Relaxed structures: P21/c Mg3P2O8(011) on I-42d CuGaS2(110)

2 cells of Mg3P2O8(011) on 3 of CuGaS2(110), with [100] along [001]; the film is strained by +5.0% and −0.1% in the plane and −1.8% along its normal. The learned potential PET-MAD placed the film on the substrate, for up to three pairs of terminations. DFT then relaxed up to 6 Å on each side of the interface, with the rest of the substrate held and the rest of the film rigid, and the same atoms of each slab alone.

The interface (36 Cu, 36 Ga, 48 Mg, 128 O, 32 P and 72 S atoms), relaxed in r2SCAN+rVV10:
352
Lattice="-8.5019 6.0972 0 -2.3081 -12.1945 0 0 0 60.48" pbc="T T F"
S -5.497 -9.858 7.767
S -7.562 -3.761 7.767
S -1.125 -3.761 7.767
S -9.794 -6.788 8.091
S -3.357 -6.788 8.091
S -5.421 -0.691 8.091
Cu -3.677 -8.958 8.621
Ga -7.882 -5.724 8.612
Ga -1.444 -5.724 8.612
Cu -5.742 -2.861 8.621
Ga -3.509 0.373 8.612
Cu -7.807 3.237 8.621
Cu -8.457 -3.227 9.789
Cu -2.019 -3.227 9.789
Cu -4.084 2.871 9.789
S -2.22 -9.912 9.999
S -6.55 -6.944 9.967
Ga -4.434 -6.103 9.964
S -4.284 -3.814 9.999
S -8.615 -0.847 9.967
S -2.178 -0.847 9.967
Ga -6.498 -0.005 9.964
Ga -0.061 -0.005 9.964
S -6.349 2.283 9.999
S -5.482 -9.907 11.833
Ga -3.322 -9.134 11.843
Cu -7.602 -6.102 11.828
Cu -1.165 -6.102 11.828
S -7.547 -3.81 11.833
S -1.109 -3.81 11.833
Ga -5.386 -3.036 11.843
Cu -3.23 -0.005 11.828
Ga -7.451 3.061 11.843
S -3.326 -6.848 11.85
S -5.39 -0.751 11.85
S -7.455 5.346 11.85
S -2.279 -9.909 13.721
S -6.528 -6.858 13.717
Cu -4.373 -6.097 13.719
S -4.343 -3.812 13.721
Ga -8.624 -3.049 13.719
Ga -2.186 -3.049 13.719
S -8.592 -0.761 13.717
S -2.155 -0.761 13.717
Cu -6.437 0 13.719
Cu 0 0 13.719
S -6.408 2.285 13.721
Ga -4.251 3.049 13.719
S -5.495 -9.907 15.597
Cu -3.34 -9.146 15.595
S -3.311 -6.861 15.593
Ga -7.591 -6.097 15.595
Ga -1.154 -6.097 15.595
S -7.56 -3.809 15.597
S -1.123 -3.809 15.597
Cu -5.405 -3.049 15.595
S -5.376 -0.764 15.593
Ga -3.219 0 15.595
Cu -7.47 3.049 15.595
S -7.44 5.334 15.593
S -2.277 -9.907 17.469
S -6.53 -6.861 17.472
Ga -4.373 -6.097 17.471
S -4.341 -3.809 17.469
Cu -8.624 -3.049 17.471
Cu -2.186 -3.049 17.471
S -8.594 -0.764 17.472
S -2.157 -0.764 17.472
Ga -6.437 0 17.471
Ga 0 0 17.471
S -6.406 2.288 17.469
Cu -4.251 3.049 17.471
Ga -3.34 -9.146 19.347
S -9.746 -6.858 19.348
S -3.309 -6.858 19.348
Cu -7.591 -6.097 19.347
Cu -1.154 -6.097 19.347
S -7.562 -3.812 19.345
S -1.125 -3.812 19.345
Ga -5.405 -3.049 19.347
S -5.374 -0.761 19.348
Cu -3.219 0 19.347
S -3.189 2.285 19.345
Ga -7.47 3.049 19.347
S -2.279 -9.909 21.224
S -6.528 -6.858 21.221
Cu -4.373 -6.097 21.222
S -4.343 -3.812 21.224
Ga -8.624 -3.049 21.222
Ga -2.186 -3.049 21.222
S -8.592 -0.761 21.221
S -2.155 -0.761 21.221
Cu -6.437 0 21.222
Cu 0 0 21.222
S -6.408 2.285 21.224
Ga -4.251 3.049 21.222
S -5.495 -9.907 23.1
Cu -3.34 -9.146 23.098
S -3.311 -6.861 23.096
Ga -7.591 -6.097 23.098
Ga -1.154 -6.097 23.098
S -7.56 -3.809 23.1
S -1.123 -3.809 23.1
Cu -5.405 -3.049 23.098
S -5.376 -0.764 23.096
Ga -3.219 0 23.098
Cu -7.47 3.049 23.098
S -7.44 5.334 23.096
S -6.496 -6.928 24.913
Ga -4.376 -6.077 24.945
S -4.306 -3.793 24.933
Cu -8.711 -2.98 24.88
S -2.318 -9.924 24.957
Cu -2.133 -3.06 25.041
S -2.183 -0.751 25.029
S -8.581 -0.723 24.985
Ga -6.411 0.023 24.977
Ga -0.017 -0.021 24.97
S -6.417 2.308 25.019
Cu -4.224 2.967 25.052
S -7.556 -3.884 26.625
Cu -7.63 -6.147 26.688
Ga -3.415 -9.121 26.801
S -3.26 -6.852 26.764
Ga -5.453 -3.054 26.767
S -1.077 -3.873 26.93
S -5.347 -0.756 26.864
S -7.465 5.329 26.86
Cu -9.556 -0.108 26.982
S -3.232 2.25 27.009
Ga -7.41 3.036 26.972
Cu -3.081 -0.126 27.12
Ga -2.478 -2.672 28.226
Cu -4.6 -6.006 28.349
Ga -8.652 -3.158 28.419
Cu -0.348 0.104 28.372
Cu -6.775 0.174 28.356
S -2.342 -9.864 28.636
S -4.402 -3.787 28.639
S -6.72 -6.677 28.662
Ga -6.593 -8.871 28.781
S -8.623 -0.976 28.865
S -6.392 2.333 28.929
S -2.209 -0.729 29.173
O -8.06 -4.183 29.945
O -3.813 -7.285 29.99
Mg -1.961 -7.891 30.533
O -5.621 -9.044 30.579
Mg -6.258 -5.023 30.614
O -9.788 -5.88 30.859
P -4.727 -7.801 31.102
P -8.938 -4.659 31.179
O -5.69 -6.72 31.596
O -5.172 -3.756 31.594
O -9.822 -3.478 31.602
O -9.611 -0.546 31.71
Mg -3.674 1.739 31.946
Mg -7.978 4.774 31.869
O -3.82 -8.315 32.205
O -7.823 -5.005 32.18
O -1.397 -1.377 32.579
O -3.768 -0.258 32.631
O -1.804 1.154 32.558
O -5.623 1.717 32.563
O -8.012 2.785 32.603
O -6.075 4.245 32.558
P -5.031 -3.616 33.088
P -2.283 -0.211 33.086
P -6.535 2.868 33.074
Mg -2.594 -9.475 33.23
Mg -6.87 -6.427 33.244
P -9.322 -0.523 33.184
Mg -1.491 -3.385 33.307
Mg -5.751 -0.34 33.278
O -3.533 -3.445 33.516
O -7.793 -0.407 33.513
O -5.895 -2.418 33.589
O -1.613 -5.426 33.784
O -5.428 -4.93 33.843
O -9.703 -1.861 33.897
O -5.987 -7.996 34.261
O -10.217 -4.93 34.254
Mg -7.751 -2.304 34.439
Mg -3.517 -5.328 34.477
O -2.217 -0.218 34.633
O -6.478 2.842 34.622
O -3.941 -9.4 34.945
O -8.189 -6.348 34.943
O -1.09 -3.135 35.235
O -5.347 -0.115 35.221
P -4.864 -8.227 35.308
P -9.109 -5.173 35.312
O -3.982 -6.974 35.484
O -8.219 -3.926 35.489
Mg -3.299 -11.14 35.676
Mg -7.55 -8.093 35.68
Mg -3.515 -0.582 36.085
Mg -7.766 2.466 36.085
O -2.854 -4.7 36.291
O -7.105 -1.652 36.291
P -1.945 -3.471 36.486
P -6.196 -0.423 36.486
O -5.701 -8.482 36.591
O -9.952 -5.433 36.591
O -2.849 -2.294 36.873
O -7.1 0.755 36.873
O -2.334 0.696 37.089
O -6.585 3.744 37.089
Mg -3.27 -6.34 37.287
Mg -7.521 -3.291 37.287
O -0.842 -3.754 37.529
O -5.093 -0.705 37.529
O -1.335 -6.692 38.006
O -5.586 -3.644 38.006
O -3.216 -8.232 38.148
O -5.084 -6.157 38.132
O -7.467 -5.183 38.148
O -9.335 -3.108 38.132
Mg -5.29 -8.229 38.611
P -1.745 -8.063 38.594
Mg -9.541 -5.181 38.611
P -5.996 -5.014 38.594
Mg -4.139 -2.131 38.609
P -2.277 0.753 38.626
Mg -8.39 0.917 38.609
P -6.528 3.802 38.626
O -3.114 -11.272 39.072
O -7.365 -8.223 39.072
O -3.19 1.895 39.087
O -7.441 4.944 39.087
O -2.684 -0.619 39.214
O -6.935 2.429 39.214
O -3.182 -3.554 39.694
O -7.433 -0.505 39.694
Mg -0.752 -0.972 39.933
Mg -5.003 2.077 39.933
O -1.684 -8.007 40.131
O -5.935 -4.958 40.131
O -1.176 -5.017 40.345
O -5.426 -1.969 40.345
O -4.879 -7.976 40.63
O -9.13 -4.927 40.63
P -2.078 -3.839 40.734
P -6.329 -0.791 40.734
O -1.168 -2.611 40.93
O -5.419 0.438 40.93
Mg -4.757 -3.679 41.134
Mg -9.008 -0.63 41.134
Mg -3.039 -8.397 41.507
Mg -7.29 -5.348 41.507
O -0.07 -0.32 41.713
O -4.321 2.728 41.713
P -5.719 -8.238 41.908
P -9.97 -5.189 41.908
O -2.917 -4.102 42.013
O -7.168 -1.054 42.013
O -2.373 -10.109 42.295
O -6.624 -7.06 42.295
O -1.857 -7.119 42.511
O -6.108 -4.071 42.511
Mg -0.486 -1.96 42.709
Mg -4.737 1.088 42.709
O -4.617 -8.52 42.951
O -8.868 -5.471 42.951
O -2.802 0.736 43.428
O -7.053 3.785 43.428
O -2.3 -1.777 43.554
O -4.683 -0.804 43.57
O -6.55 1.272 43.554
O -8.933 2.245 43.57
Mg -3.663 -9.946 44.031
P -1.801 -7.062 44.048
Mg -7.914 -6.897 44.031
P -6.051 -4.013 44.048
Mg -2.506 -3.85 44.033
Mg -6.757 -0.801 44.033
P -3.212 -0.635 44.017
P -7.463 2.414 44.017
O -2.714 -5.92 44.509
O -4.581 -3.843 44.494
O -6.965 -2.871 44.509
O -8.832 -0.795 44.494
O -2.208 -8.434 44.636
O -6.459 -5.385 44.636
O -2.706 -11.368 45.116
O -6.957 -8.32 45.116
Mg -4.527 -5.738 45.355
Mg -8.778 -2.689 45.355
O -3.15 -0.578 45.553
O -7.401 2.47 45.553
O -4.95 -9.784 45.767
O -9.201 -6.735 45.767
O -2.094 -3.596 46.052
O -6.345 -0.547 46.052
P -5.853 -8.605 46.156
P -10.104 -5.557 46.156
O -4.942 -7.377 46.352
O -9.193 -4.328 46.352
Mg -1.973 0.701 46.557
Mg -6.224 3.749 46.557
Mg -4.506 -0.949 46.95
Mg -8.757 2.1 46.95
O -3.823 -5.111 47.15
O -8.074 -2.062 47.15
P -2.941 -3.858 47.331
P -7.192 -0.809 47.331
O -2.458 -11.965 47.413
O -6.708 -8.916 47.413
O -3.866 -2.686 47.69
O -8.117 0.362 47.69
O -3.289 0.343 47.976
O -7.54 3.392 47.976
Mg -4.304 -6.719 48.215
Mg -8.555 -3.67 48.215
O -1.828 -4.098 48.384
O -6.079 -1.049 48.384
O -2.404 -7.154 48.887
O -6.655 -4.105 48.887
O -1.927 -9.67 49.036
O -6.178 -6.621 49.036
O -4.294 -8.653 49.124
O -8.545 -5.605 49.124
Mg -6.313 -8.693 49.344
Mg -10.564 -5.644 49.344
Mg -5.181 -2.587 49.443
Mg -9.432 0.462 49.443
P -3.215 0.31 49.519
P -7.466 3.359 49.519
P -2.806 -8.499 49.576
P -7.057 -5.45 49.576
O -3.693 -1.063 50.019
O -1.731 0.355 49.975
O -4.082 1.481 50.042
O -7.944 1.986 50.019
O -5.982 3.404 49.975
O -8.333 4.529 50.042
O -4.131 -4.04 50.385
O -8.382 -0.991 50.385
Mg -1.788 -1.67 50.556
Mg -6.039 1.379 50.556
O -2.674 -8.443 51.086
O -6.925 -5.395 51.086
O -2.13 -5.475 51.173
O -6.38 -2.427 51.173
P -3.079 -4.29 51.535
P -7.33 -1.242 51.535
O -2.204 -3.056 51.725
O -6.455 -0.007 51.725
Mg -1.421 -7.201 51.831
Mg -5.672 -4.152 51.831
O -3.982 -4.612 52.729
O -8.233 -1.564 52.729

The strained slab of P21/c Mg3P2O8(011) alone (48 Mg, 128 O and 32 P atoms), relaxed in r2SCAN+rVV10:
208
Lattice="-8.5019 6.0972 0 -2.3081 -12.1945 0 0 0 35.84" pbc="T T F"
O -3.822 -7.462 6.508
O -8.073 -4.414 6.508
Mg -2.123 -7.917 7.394
Mg -6.374 -4.869 7.394
O -5.593 -9.007 7.523
O -9.844 -5.959 7.523
P -4.718 -7.775 7.708
P -8.969 -4.726 7.708
O -5.666 -6.591 8.066
O -9.917 -3.542 8.066
O -5.12 -3.633 8.158
O -9.37 -0.584 8.158
Mg -3.7 1.784 8.671
Mg -7.951 4.832 8.671
O -3.664 -8.017 8.858
O -7.915 -4.969 8.858
O -1.402 -1.358 9.194
O -1.791 1.185 9.215
O -5.653 1.691 9.194
O -6.042 4.233 9.215
O -3.752 -0.236 9.257
O -8.003 2.813 9.257
P -4.986 -3.578 9.667
P -9.237 -0.529 9.667
P -2.269 -0.188 9.716
P -6.52 2.861 9.716
Mg -2.618 -9.484 9.794
Mg -6.869 -6.435 9.794
Mg -1.478 -3.382 9.894
Mg -5.729 -0.334 9.894
O -3.496 -3.428 10.112
O -7.747 -0.38 10.112
O -1.609 -5.454 10.205
O -5.86 -2.405 10.205
O -5.391 -4.921 10.357
O -9.642 -1.872 10.357
O -5.972 -7.981 10.854
O -10.223 -4.932 10.854
Mg -3.483 -5.363 11.021
Mg -7.734 -2.314 11.021
O -2.2 -0.218 11.259
O -6.452 2.831 11.259
O -3.932 -9.389 11.546
O -8.183 -6.34 11.546
O -1.086 -3.158 11.825
O -5.337 -0.109 11.825
P -4.856 -8.216 11.908
P -9.107 -5.168 11.908
O -3.974 -6.963 12.088
O -8.225 -3.915 12.088
Mg -3.289 -11.123 12.289
Mg -7.54 -8.075 12.289
Mg -3.511 -0.58 12.683
Mg -7.762 2.468 12.683
O -2.851 -4.698 12.889
O -7.102 -1.65 12.889
P -1.941 -3.469 13.085
P -6.192 -0.421 13.085
O -5.697 -8.48 13.189
O -9.948 -5.431 13.189
O -2.845 -2.292 13.472
O -7.096 0.757 13.472
O -2.33 0.698 13.688
O -6.581 3.746 13.688
Mg -3.267 -6.338 13.886
Mg -7.518 -3.289 13.886
O -0.838 -3.752 14.127
O -5.089 -0.703 14.127
O -1.331 -6.69 14.604
O -5.582 -3.642 14.604
O -3.212 -8.23 14.746
O -5.08 -6.155 14.73
O -7.463 -5.181 14.746
O -9.331 -3.106 14.73
Mg -5.287 -8.227 15.209
P -1.742 -8.061 15.193
Mg -9.537 -5.179 15.209
P -5.993 -5.012 15.193
Mg -4.135 -2.129 15.208
P -2.273 0.755 15.224
Mg -8.386 0.919 15.208
P -6.524 3.804 15.224
O -3.11 -11.27 15.67
O -7.361 -8.221 15.67
O -3.187 1.897 15.686
O -7.438 4.946 15.686
O -2.681 -0.617 15.812
O -6.932 2.431 15.812
O -3.178 -3.552 16.293
O -7.429 -0.503 16.293
Mg -0.748 -0.969 16.531
Mg -4.999 2.079 16.531
O -1.68 -8.005 16.729
O -5.931 -4.956 16.729
O -1.172 -5.016 16.943
O -5.423 -1.967 16.943
O -4.875 -7.974 17.228
O -9.126 -4.925 17.228
P -2.074 -3.837 17.333
P -6.325 -0.789 17.333
O -1.164 -2.609 17.528
O -5.415 0.44 17.528
Mg -4.754 -3.677 17.733
Mg -9.005 -0.628 17.733
Mg -3.035 -8.395 18.105
Mg -7.286 -5.346 18.105
O -0.066 -0.319 18.311
O -4.317 2.73 18.311
P -5.716 -8.236 18.507
P -9.967 -5.187 18.507
O -2.913 -4.1 18.611
O -7.164 -1.052 18.611
O -2.369 -10.107 18.894
O -6.62 -7.058 18.894
O -1.854 -7.117 19.11
O -6.105 -4.069 19.11
Mg -0.483 -1.958 19.308
Mg -4.734 1.09 19.308
O -4.613 -8.518 19.549
O -8.864 -5.469 19.549
O -2.798 0.738 20.026
O -7.049 3.787 20.026
O -2.296 -1.775 20.153
O -4.679 -0.802 20.168
O -6.547 1.274 20.153
O -8.93 2.247 20.168
Mg -3.659 -9.944 20.63
P -1.797 -7.06 20.646
Mg -7.91 -6.895 20.63
P -6.048 -4.011 20.646
Mg -2.502 -3.848 20.631
Mg -6.753 -0.799 20.631
P -3.208 -0.633 20.615
P -7.459 2.416 20.615
O -2.71 -5.918 21.108
O -4.577 -3.841 21.092
O -6.961 -2.869 21.108
O -8.828 -0.793 21.092
O -2.205 -8.432 21.234
O -6.456 -5.383 21.234
O -2.702 -11.367 21.715
O -6.953 -8.318 21.715
Mg -4.523 -5.736 21.953
Mg -8.774 -2.687 21.953
O -3.147 -0.576 22.151
O -7.397 2.472 22.151
O -4.947 -9.782 22.366
O -9.198 -6.733 22.366
O -2.091 -3.594 22.65
O -6.342 -0.545 22.65
P -5.849 -8.603 22.755
P -10.1 -5.555 22.755
O -4.939 -7.375 22.95
O -9.19 -4.326 22.95
Mg -1.97 0.703 23.155
Mg -6.221 3.751 23.155
Mg -4.503 -0.947 23.549
Mg -8.754 2.102 23.549
O -3.82 -5.109 23.749
O -8.071 -2.06 23.749
P -2.937 -3.856 23.929
P -7.188 -0.807 23.929
O -2.454 -11.963 24.011
O -6.705 -8.914 24.011
O -3.862 -2.684 24.288
O -8.113 0.364 24.288
O -3.285 0.345 24.574
O -7.536 3.394 24.574
Mg -4.301 -6.717 24.814
Mg -8.552 -3.668 24.814
O -1.825 -4.096 24.982
O -6.076 -1.047 24.982
O -2.4 -7.152 25.486
O -6.651 -4.103 25.486
O -1.924 -9.668 25.635
O -6.174 -6.619 25.635
O -4.291 -8.651 25.722
O -8.542 -5.603 25.722
Mg -6.309 -8.691 25.942
Mg -10.56 -5.642 25.942
Mg -5.177 -2.585 26.041
Mg -9.428 0.464 26.041
P -3.212 0.312 26.118
P -7.462 3.361 26.118
P -2.802 -8.497 26.174
P -7.053 -5.448 26.174
O -3.69 -1.061 26.618
O -1.728 0.357 26.573
O -4.078 1.483 26.64
O -7.941 1.988 26.618
O -5.979 3.406 26.573
O -8.329 4.531 26.64
O -4.128 -4.038 26.983
O -8.379 -0.989 26.983
Mg -1.785 -1.668 27.154
Mg -6.036 1.381 27.154
O -2.671 -8.441 27.684
O -6.922 -5.393 27.684
O -2.126 -5.473 27.772
O -6.377 -2.425 27.772
P -3.075 -4.288 28.134
P -7.326 -1.24 28.134
O -2.201 -3.054 28.323
O -6.452 -0.005 28.323
Mg -1.417 -7.199 28.429
Mg -5.668 -4.15 28.429
O -3.978 -4.61 29.327
O -8.229 -1.562 29.327
